Relaxed structures from a DFT study of these cases:
- (1-ethyl-1,4-cyclohexadiene)(ethylbenzene)ruthenium adsorbed on a full inhibitor layer of butanethiol (bound by BuSH → C4H9S* + ½ H2; 5.6 per nm²) on bare TiN(100)
- the reaction [C4H9S]* + Ru(PhEt)(Et-chd) → [C4H9S]Ru(PhEt)* + Et-chd (Ru(PhEt)(Et-chd) = (1-ethyl-1,4-cyclohexadiene)(ethylbenzene)ruthenium) at a full inhibitor layer of butanethiol (bound by BuSH → C4H9S* + ½ H2; 5.6 per nm²) on bare TiN(100)
- the reaction Ru(PhEt)(Et-chd) → Ru(PhEt)* + Et-chd* (Ru(PhEt)(Et-chd) = (1-ethyl-1,4-cyclohexadiene)(ethylbenzene)ruthenium) at a full inhibitor layer of butanethiol (bound by BuSH → C4H9S* + ½ H2; 5.6 per nm²) on bare TiN(100)
- (1-ethyl-1,4-cyclohexadiene)(ethylbenzene)ruthenium adsorbed on a full inhibitor layer of butanethiol (bound by BuSH → C4H9S* + ½ H2; 5.6 per nm²), less one molecule per cell, on bare TiN(100)
- the reaction [C4H9S]* + Ru(PhEt)(Et-chd) → [C4H9S]Ru(PhEt)* + Et-chd (Ru(PhEt)(Et-chd) = (1-ethyl-1,4-cyclohexadiene)(ethylbenzene)ruthenium) at a full inhibitor layer of butanethiol (bound by BuSH → C4H9S* + ½ H2; 5.6 per nm²), less one molecule per cell, on bare TiN(100)
- the reaction Ru(PhEt)(Et-chd) → Ru(PhEt)* + Et-chd* (Ru(PhEt)(Et-chd) = (1-ethyl-1,4-cyclohexadiene)(ethylbenzene)ruthenium) at a full inhibitor layer of butanethiol (bound by BuSH → C4H9S* + ½ H2; 5.6 per nm²), less one molecule per cell, on bare TiN(100)

They can include metastable forms and reference structures, such as a clean host or a free molecule. Learned potentials proposed many of the starting structures, and made any amorphous part.

A slab (C56H112N80RuS10Ti80), relaxed in r2SCAN+rVV10 with the first 80 atoms held:
339
Lattice="13.3585 0 0 0 13.3585 0 0 0 35" pbc="T T F"
N 0 0 6
N 6.679 0 6
Ti 4.676 0.668 6
Ti 11.355 0.668 6
N 2.672 1.336 6
N 9.351 1.336 6
Ti 0.668 2.004 6
Ti 7.347 2.004 6
N 5.343 2.672 6
N 12.023 2.672 6
Ti 3.34 3.34 6
Ti 10.019 3.34 6
N 1.336 4.008 6
N 8.015 4.008 6
Ti 6.011 4.676 6
Ti 12.691 4.676 6
N 4.008 5.343 6
N 10.687 5.343 6
Ti 2.004 6.011 6
Ti 8.683 6.011 6
N 0 6.679 6
N 6.679 6.679 6
Ti 4.676 7.347 6
Ti 11.355 7.347 6
N 2.672 8.015 6
N 9.351 8.015 6
Ti 0.668 8.683 6
Ti 7.347 8.683 6
N 5.343 9.351 6
N 12.023 9.351 6
Ti 3.34 10.019 6
Ti 10.019 10.019 6
N 1.336 10.687 6
N 8.015 10.687 6
Ti 6.011 11.355 6
Ti 12.691 11.355 6
N 4.008 12.023 6
N 10.687 12.023 6
Ti 2.004 12.691 6
Ti 8.683 12.691 6
Ti 0 0 8.112
Ti 6.679 0 8.112
N 4.676 0.668 8.112
N 11.355 0.668 8.112
Ti 2.672 1.336 8.112
Ti 9.351 1.336 8.112
N 0.668 2.004 8.112
N 7.347 2.004 8.112
Ti 5.343 2.672 8.112
Ti 12.023 2.672 8.112
N 3.34 3.34 8.112
N 10.019 3.34 8.112
Ti 1.336 4.008 8.112
Ti 8.015 4.008 8.112
N 6.011 4.676 8.112
N 12.691 4.676 8.112
Ti 4.008 5.343 8.112
Ti 10.687 5.343 8.112
N 2.004 6.011 8.112
N 8.683 6.011 8.112
Ti 0 6.679 8.112
Ti 6.679 6.679 8.112
N 4.676 7.347 8.112
N 11.355 7.347 8.112
Ti 2.672 8.015 8.112
Ti 9.351 8.015 8.112
N 0.668 8.683 8.112
N 7.347 8.683 8.112
Ti 5.343 9.351 8.112
Ti 12.023 9.351 8.112
N 3.34 10.019 8.112
N 10.019 10.019 8.112
Ti 1.336 10.687 8.112
Ti 8.015 10.687 8.112
N 6.011 11.355 8.112
N 12.691 11.355 8.112
Ti 4.008 12.023 8.112
Ti 10.687 12.023 8.112
N 2.004 12.691 8.112
N 8.683 12.691 8.112
Ti 4.662 0.661 10.235
Ti 11.366 0.674 10.222
Ti 0.655 1.997 10.235
Ti 7.358 2.009 10.223
Ti 3.351 3.345 10.224
Ti 10.006 3.333 10.235
Ti 5.998 4.668 10.236
Ti 12.702 4.681 10.223
Ti 1.991 6.004 10.235
Ti 8.694 6.017 10.223
Ti 11.342 7.34 10.235
Ti 4.686 7.353 10.224
Ti 0.679 8.688 10.224
Ti 7.333 8.676 10.235
Ti 3.326 10.012 10.235
Ti 10.03 10.024 10.222
Ti 12.678 11.348 10.235
Ti 6.022 11.36 10.224
Ti 2.015 12.696 10.223
Ti 8.67 12.684 10.235
N 6.673 0.008 10.266
N 2.666 1.344 10.266
N 9.355 1.326 10.269
N 5.347 2.662 10.269
N 12.017 2.68 10.266
N 1.34 3.998 10.269
N 8.009 4.016 10.266
N 10.691 5.333 10.268
N 4.001 5.352 10.266
N 6.683 6.669 10.269
N 13.353 6.688 10.266
N 2.675 8.005 10.269
N 9.345 8.023 10.265
N 12.027 9.341 10.269
N 5.337 9.359 10.267
N 1.33 10.695 10.266
N 8.019 10.677 10.269
N 4.011 12.013 10.269
N 10.681 12.031 10.265
N 0.004 13.349 10.268
N 4.608 0.636 12.293
N 11.414 0.698 12.255
N 0.6 1.972 12.293
N 7.406 2.034 12.258
N 9.951 3.308 12.293
N 3.398 3.369 12.258
N 5.944 4.644 12.293
N 12.75 4.706 12.256
N 1.936 5.98 12.293
N 8.742 6.041 12.257
N 11.287 7.315 12.292
N 4.734 7.377 12.258
N 0.726 8.713 12.259
N 7.279 8.651 12.293
N 3.27 9.987 12.291
N 10.079 10.049 12.255
N 12.622 11.323 12.292
N 6.07 11.384 12.26
N 2.062 12.721 12.258
N 8.615 12.658 12.292
Ti 6.67 0.022 12.376
Ti 9.365 1.313 12.37
Ti 2.662 1.359 12.376
Ti 5.357 2.649 12.372
Ti 12.015 2.694 12.374
Ti 1.35 3.985 12.372
Ti 8.006 4.031 12.375
Ti 10.701 5.32 12.37
Ti 3.999 5.366 12.376
Ti 6.693 6.657 12.371
Ti 13.35 6.702 12.376
Ti 2.685 7.992 12.372
Ti 9.343 8.036 12.373
Ti 12.037 9.327 12.371
Ti 5.334 9.374 12.375
Ti 1.326 10.71 12.375
Ti 8.03 10.664 12.37
Ti 4.021 12.001 12.372
Ti 10.679 12.045 12.373
Ti 0.014 13.336 12.371
S 10.279 0.079 14.509
S 6.267 1.416 14.515
S 2.258 2.751 14.516
S 11.614 4.086 14.51
S 7.605 5.426 14.514
S 3.594 6.759 14.517
S 12.943 8.091 14.518
S 8.946 9.427 14.507
S 4.915 10.769 14.514
S 0.917 12.106 14.513
H 6.763 8.613 15.145
H 2.725 9.964 15.146
H 4.087 0.604 15.168
H 0.077 1.937 15.166
H 9.434 3.267 15.153
H 5.424 4.617 15.17
H 1.415 5.946 15.173
H 10.764 7.27 15.164
H 12.097 11.284 15.161
H 8.097 12.629 15.159
C 5.043 0.748 15.684
C 1.032 2.081 15.683
C 10.388 3.412 15.672
C 6.381 4.76 15.685
C 2.372 6.09 15.688
C 11.717 7.419 15.684
C 7.714 8.765 15.669
C 3.676 10.105 15.671
C 13.052 11.431 15.679
C 9.053 12.77 15.675
H 1.389 1.093 15.982
H 10.746 2.424 15.97
H 6.737 3.772 15.985
H 2.73 5.102 15.986
H 12.077 6.433 15.986
H 8.069 7.782 15.985
H 4.027 9.116 15.973
H 0.053 10.444 15.977
H 9.409 11.782 15.975
H 5.4 13.118 15.984
H 8.469 1.281 16.549
H 7.141 10.656 16.498
H 3.065 11.966 16.547
H 4.458 2.617 16.561
H 0.448 3.949 16.563
H 9.795 5.276 16.554
H 5.793 6.629 16.56
H 1.785 7.958 16.566
H 11.129 9.29 16.555
H 12.461 13.297 16.56
C 8.893 0.328 16.879
C 4.88 1.662 16.889
C 0.867 2.993 16.89
C 10.218 4.321 16.88
C 6.219 5.676 16.888
C 2.211 7.004 16.893
C 11.544 8.334 16.887
C 7.537 9.699 16.854
C 3.507 11.02 16.874
C 12.881 12.341 16.887
H 9.884 0.548 17.294
H 5.87 1.881 17.307
H 1.856 3.208 17.312
H 11.205 4.539 17.304
H 7.209 5.899 17.305
H 3.202 7.225 17.307
H 12.53 8.549 17.317
H 8.518 9.907 17.297
H 4.496 11.259 17.281
H 0.508 12.557 17.315
H 8.348 3.482 17.531
H 9.665 7.512 17.537
H 5.64 8.897 17.469
H 11.007 11.504 17.529
H 3.011 0.836 17.558
H 12.352 2.168 17.551
H 4.354 4.843 17.56
H 0.345 6.178 17.573
H 1.659 10.167 17.572
H 7.028 12.857 17.551
C 6.612 9.129 17.921
C 4.002 1.049 17.974
C 13.342 2.379 17.971
C 9.336 3.698 17.955
C 5.344 5.063 17.976
C 1.339 6.391 17.983
C 10.652 7.725 17.964
C 2.653 10.396 17.972
C 11.992 11.721 17.959
C 8.019 13.074 17.966
H 9.757 2.731 18.249
H 4.42 0.081 18.269
H 0.398 1.409 18.265
H 5.766 4.098 18.276
H 1.759 5.423 18.276
H 11.065 6.756 18.266
H 7.013 8.173 18.278
H 3.089 9.433 18.263
H 12.41 10.753 18.256
H 8.441 12.108 18.264
H 6.049 11.047 18.771
H 11.414 0.217 18.936
H 7.433 1.568 18.943
H 3.44 2.909 18.949
H 12.78 4.238 18.948
H 8.757 5.55 18.932
H 4.782 6.93 18.931
H 10.074 9.585 18.936
H 0.775 8.249 18.964
H 2.085 12.251 18.956
C 6.416 10.072 19.099
C 7.878 0.602 19.196
C 3.864 1.935 19.205
C 13.202 3.262 19.203
C 9.184 4.576 19.188
C 5.201 5.956 19.201
C 1.208 7.277 19.216
C 10.502 8.612 19.193
C 2.52 11.279 19.206
C 11.83 12.598 19.193
H 8.853 0.799 19.649
H 7.357 10.244 19.63
H 4.838 2.115 19.67
H 0.815 3.439 19.672
H 10.154 4.756 19.662
H 6.17 6.136 19.675
H 2.184 7.462 19.672
H 11.472 8.797 19.664
H 3.497 11.465 19.662
H 12.792 12.77 19.684
H 5.695 9.668 19.811
H 12.551 2.801 19.949
H 8.53 4.111 19.93
H 9.855 8.151 19.943
H 11.162 12.133 19.923
H 7.247 0.132 19.954
H 3.217 1.474 19.955
H 4.546 5.506 19.95
H 0.569 6.813 19.972
H 1.883 10.812 19.96
H 4.483 8.129 21.043
H 7.475 8.262 20.989
H 8.945 6.263 21.283
H 8.699 10.664 21.611
H 3.532 9.439 21.756
C 7.435 7.698 21.915
H 9.059 13.122 21.918
C 4.234 8.633 21.979
H 5.957 9.936 22.028
C 8.274 6.559 22.079
H 10.613 9.166 22.062
H 10.537 12.242 22.336
H 3.729 7.906 22.618
C 8.722 11.085 22.624
C 9.495 12.407 22.619
C 5.496 9.172 22.658
C 6.491 8.079 22.917
H 7.683 11.277 22.913
C 10.349 9.191 23.116
C 8.27 5.865 23.296
H 8.937 5.027 23.454
H 5.234 9.654 23.604
C 9.345 10.092 23.562
H 9.49 12.863 23.611
H 11.887 7.808 23.717
Ru 8.624 8.059 23.73
C 6.503 7.377 24.135
C 11.295 8.618 24.149
C 7.431 6.321 24.351
H 11.998 9.347 24.588
H 5.832 7.676 24.932
C 10.272 8.066 25.118
C 9.333 10.378 25.054
H 7.47 5.833 25.316
H 8.423 10.922 25.32
H 10.191 10.97 25.419
H 10.462 7.138 25.646
C 9.274 8.96 25.575
H 8.694 8.729 26.462

A slab (C56H112N80RuS10Ti80), relaxed in r2SCAN+rVV10 with the first 80 atoms held:
339
Lattice="13.3585 0 0 0 13.3585 0 0 0 35" pbc="T T F"
N 0 0 6
N 6.679 0 6
Ti 4.676 0.668 6
Ti 11.355 0.668 6
N 2.672 1.336 6
N 9.351 1.336 6
Ti 0.668 2.004 6
Ti 7.347 2.004 6
N 5.343 2.672 6
N 12.023 2.672 6
Ti 3.34 3.34 6
Ti 10.019 3.34 6
N 1.336 4.008 6
N 8.015 4.008 6
Ti 6.011 4.676 6
Ti 12.691 4.676 6
N 4.008 5.343 6
N 10.687 5.343 6
Ti 2.004 6.011 6
Ti 8.683 6.011 6
N 0 6.679 6
N 6.679 6.679 6
Ti 4.676 7.347 6
Ti 11.355 7.347 6
N 2.672 8.015 6
N 9.351 8.015 6
Ti 0.668 8.683 6
Ti 7.347 8.683 6
N 5.343 9.351 6
N 12.023 9.351 6
Ti 3.34 10.019 6
Ti 10.019 10.019 6
N 1.336 10.687 6
N 8.015 10.687 6
Ti 6.011 11.355 6
Ti 12.691 11.355 6
N 4.008 12.023 6
N 10.687 12.023 6
Ti 2.004 12.691 6
Ti 8.683 12.691 6
Ti 0 0 8.112
Ti 6.679 0 8.112
N 4.676 0.668 8.112
N 11.355 0.668 8.112
Ti 2.672 1.336 8.112
Ti 9.351 1.336 8.112
N 0.668 2.004 8.112
N 7.347 2.004 8.112
Ti 5.343 2.672 8.112
Ti 12.023 2.672 8.112
N 3.34 3.34 8.112
N 10.019 3.34 8.112
Ti 1.336 4.008 8.112
Ti 8.015 4.008 8.112
N 6.011 4.676 8.112
N 12.691 4.676 8.112
Ti 4.008 5.343 8.112
Ti 10.687 5.343 8.112
N 2.004 6.011 8.112
N 8.683 6.011 8.112
Ti 0 6.679 8.112
Ti 6.679 6.679 8.112
N 4.676 7.347 8.112
N 11.355 7.347 8.112
Ti 2.672 8.015 8.112
Ti 9.351 8.015 8.112
N 0.668 8.683 8.112
N 7.347 8.683 8.112
Ti 5.343 9.351 8.112
Ti 12.023 9.351 8.112
N 3.34 10.019 8.112
N 10.019 10.019 8.112
Ti 1.336 10.687 8.112
Ti 8.015 10.687 8.112
N 6.011 11.355 8.112
N 12.691 11.355 8.112
Ti 4.008 12.023 8.112
Ti 10.687 12.023 8.112
N 2.004 12.691 8.112
N 8.683 12.691 8.112
Ti 4.662 0.661 10.235
Ti 11.367 0.674 10.223
Ti 0.655 1.997 10.235
Ti 7.358 2.009 10.224
Ti 3.351 3.345 10.224
Ti 10.005 3.333 10.235
Ti 5.998 4.668 10.235
Ti 12.703 4.681 10.223
Ti 1.991 6.004 10.235
Ti 8.694 6.017 10.223
Ti 11.342 7.34 10.235
Ti 4.687 7.353 10.224
Ti 0.68 8.688 10.223
Ti 7.333 8.676 10.235
Ti 3.326 10.012 10.235
Ti 10.03 10.024 10.223
Ti 12.677 11.348 10.234
Ti 6.022 11.36 10.225
Ti 2.015 12.696 10.224
Ti 8.669 12.683 10.235
N 6.673 0.008 10.267
N 2.666 1.344 10.267
N 9.355 1.326 10.269
N 5.347 2.662 10.27
N 12.017 2.68 10.266
N 1.34 3.997 10.269
N 8.009 4.016 10.266
N 10.691 5.333 10.269
N 4.001 5.352 10.267
N 6.683 6.669 10.269
N 13.353 6.688 10.266
N 2.676 8.005 10.269
N 9.345 8.023 10.266
N 12.027 9.341 10.269
N 5.337 9.359 10.267
N 1.329 10.695 10.266
N 8.019 10.677 10.269
N 4.011 12.013 10.269
N 10.681 12.031 10.266
N 0.004 13.348 10.268
N 4.608 0.636 12.293
N 11.414 0.699 12.254
N 0.6 1.972 12.292
N 7.406 2.034 12.258
N 9.951 3.308 12.292
N 3.398 3.369 12.259
N 5.944 4.644 12.293
N 12.75 4.706 12.256
N 1.936 5.979 12.292
N 8.742 6.041 12.257
N 11.287 7.315 12.292
N 4.734 7.377 12.259
N 0.727 8.713 12.257
N 7.279 8.651 12.292
N 3.27 9.987 12.29
N 10.079 10.049 12.256
N 12.622 11.322 12.291
N 6.07 11.384 12.261
N 2.062 12.721 12.258
N 8.616 12.659 12.293
Ti 6.671 0.023 12.377
Ti 9.365 1.313 12.371
Ti 2.662 1.359 12.377
Ti 5.358 2.649 12.372
Ti 12.015 2.695 12.375
Ti 1.35 3.984 12.372
Ti 8.006 4.031 12.376
Ti 10.701 5.32 12.371
Ti 3.999 5.366 12.377
Ti 6.693 6.656 12.372
Ti 13.35 6.702 12.375
Ti 2.685 7.992 12.372
Ti 9.343 8.036 12.374
Ti 12.037 9.327 12.371
Ti 5.333 9.374 12.376
Ti 1.326 10.711 12.375
Ti 8.03 10.663 12.371
Ti 4.021 12 12.372
Ti 10.679 12.045 12.374
Ti 0.014 13.336 12.371
S 10.283 0.08 14.508
S 6.267 1.415 14.516
S 2.257 2.75 14.516
S 11.614 4.084 14.511
S 7.604 5.425 14.515
S 3.593 6.758 14.516
S 12.948 8.09 14.512
S 8.943 9.424 14.51
S 4.912 10.768 14.514
S 0.915 12.108 14.513
H 6.759 8.611 15.144
H 2.719 9.965 15.14
H 4.083 0.609 15.165
H 0.076 1.938 15.166
H 9.434 3.266 15.156
H 5.423 4.617 15.168
H 1.413 5.947 15.17
H 10.769 7.271 15.159
H 12.094 11.291 15.164
H 8.104 12.629 15.16
C 5.039 0.747 15.682
C 1.032 2.08 15.683
C 10.389 3.41 15.674
C 6.379 4.76 15.684
C 2.369 6.089 15.686
C 11.723 7.417 15.677
C 7.708 8.763 15.67
C 3.669 10.104 15.667
C 13.05 11.434 15.68
C 9.061 12.769 15.675
H 1.389 1.091 15.98
H 10.747 2.422 15.971
H 6.734 3.772 15.985
H 2.726 5.1 15.983
H 12.082 6.43 15.978
H 8.063 7.781 15.989
H 4.018 9.114 15.968
H 0.05 10.445 15.975
H 9.417 11.78 15.973
H 5.392 13.115 15.978
H 11.142 9.29 16.548
H 7.142 10.658 16.493
H 3.057 11.965 16.545
H 8.487 1.282 16.554
H 4.461 2.616 16.565
H 0.45 3.949 16.564
H 9.799 5.275 16.556
H 5.793 6.63 16.558
H 1.787 7.957 16.566
H 12.462 13.297 16.57
C 8.9 0.323 16.882
C 4.88 1.658 16.89
C 0.869 2.991 16.89
C 10.221 4.319 16.882
C 6.216 5.676 16.888
C 2.209 7.001 16.892
C 11.556 8.332 16.88
C 7.529 9.7 16.853
C 3.498 11.018 16.871
C 12.886 12.341 16.891
H 9.889 0.531 17.308
H 5.871 1.871 17.309
H 1.858 3.205 17.313
H 11.208 4.536 17.307
H 7.205 5.895 17.308
H 3.2 7.218 17.31
H 12.543 8.545 17.307
H 8.509 9.903 17.302
H 4.486 11.255 17.28
H 0.516 12.558 17.311
H 8.349 3.484 17.533
H 9.675 7.518 17.535
H 5.623 8.912 17.461
H 7.02 12.867 17.522
H 3.007 0.838 17.556
H 12.352 2.169 17.552
H 4.344 4.853 17.553
H 0.337 6.182 17.566
H 1.647 10.168 17.564
H 11.018 11.504 17.552
C 6.594 9.14 17.917
C 4 1.045 17.973
C 13.343 2.378 17.971
C 9.336 3.701 17.958
C 5.335 5.065 17.972
C 1.332 6.389 17.979
C 10.665 7.729 17.959
C 2.642 10.393 17.967
C 12.009 11.717 17.971
C 8.008 13.068 17.953
H 8.415 12.094 18.244
H 4.412 0.073 18.264
H 0.398 1.408 18.266
H 9.755 2.735 18.258
H 5.75 4.096 18.27
H 1.746 5.418 18.269
H 11.075 6.76 18.264
H 6.987 8.183 18.281
H 3.075 9.429 18.255
H 12.428 10.746 18.256
H 6.042 11.068 18.754
H 7.449 1.563 18.944
H 12.785 4.238 18.949
H 8.76 5.56 18.918
H 4.789 6.934 18.933
H 10.103 9.599 18.916
H 11.434 0.202 18.971
H 3.448 2.905 18.954
H 0.778 8.247 18.964
H 2.083 12.249 18.954
C 6.399 10.092 19.089
C 7.859 0.58 19.193
C 3.866 1.927 19.207
C 13.204 3.262 19.204
C 9.181 4.587 19.185
C 5.196 5.954 19.2
C 1.202 7.271 19.214
C 10.521 8.623 19.182
C 2.509 11.273 19.203
C 11.865 12.586 19.213
H 7.339 10.258 19.622
H 8.824 0.74 19.68
H 4.84 2.098 19.673
H 0.818 3.436 19.673
H 10.149 4.768 19.662
H 6.165 6.121 19.679
H 2.178 7.446 19.676
H 11.491 8.802 19.656
H 3.484 11.45 19.665
H 12.837 12.765 19.682
H 5.669 9.7 19.802
H 7.193 0.114 19.924
H 12.552 2.801 19.95
H 8.522 4.132 19.928
H 4.532 5.508 19.944
H 9.868 8.177 19.935
H 3.215 1.467 19.955
H 0.557 6.809 19.965
H 1.863 10.809 19.952
H 11.221 12.11 19.957
H 7.248 8.331 20.917
H 8.922 6.48 21.133
H 4.444 8.072 21.109
H 10.072 9.888 21.576
H 7.917 11.126 21.776
C 7.358 7.815 21.863
H 3.387 9.252 21.896
C 8.321 6.77 21.984
C 4.173 8.514 22.071
H 5.759 9.977 22.107
H 9.658 12.891 22.158
H 8.038 0.224 22.325
H 3.763 7.717 22.694
H 11.866 8.589 22.716
C 5.394 9.159 22.733
C 10.076 9.783 22.657
C 8.157 11.454 22.793
C 8.743 12.869 22.755
C 6.496 8.162 22.94
C 8.478 6.122 23.219
H 9.229 5.352 23.34
C 11.309 9.266 23.366
C 9.112 10.485 23.428
H 7.215 11.47 23.353
Ru 8.709 8.361 23.521
H 5.112 9.596 23.695
H 12.008 10.048 23.712
H 8.995 13.212 23.761
C 6.716 7.555 24.192
C 7.73 6.563 24.337
C 10.628 8.492 24.476
H 11.056 7.563 24.835
C 9.433 10.641 24.904
H 6.11 7.841 25.044
H 10.278 11.317 25.124
H 7.912 6.122 25.31
C 9.674 9.191 25.255
H 8.558 11.025 25.435
H 9.365 8.806 26.221
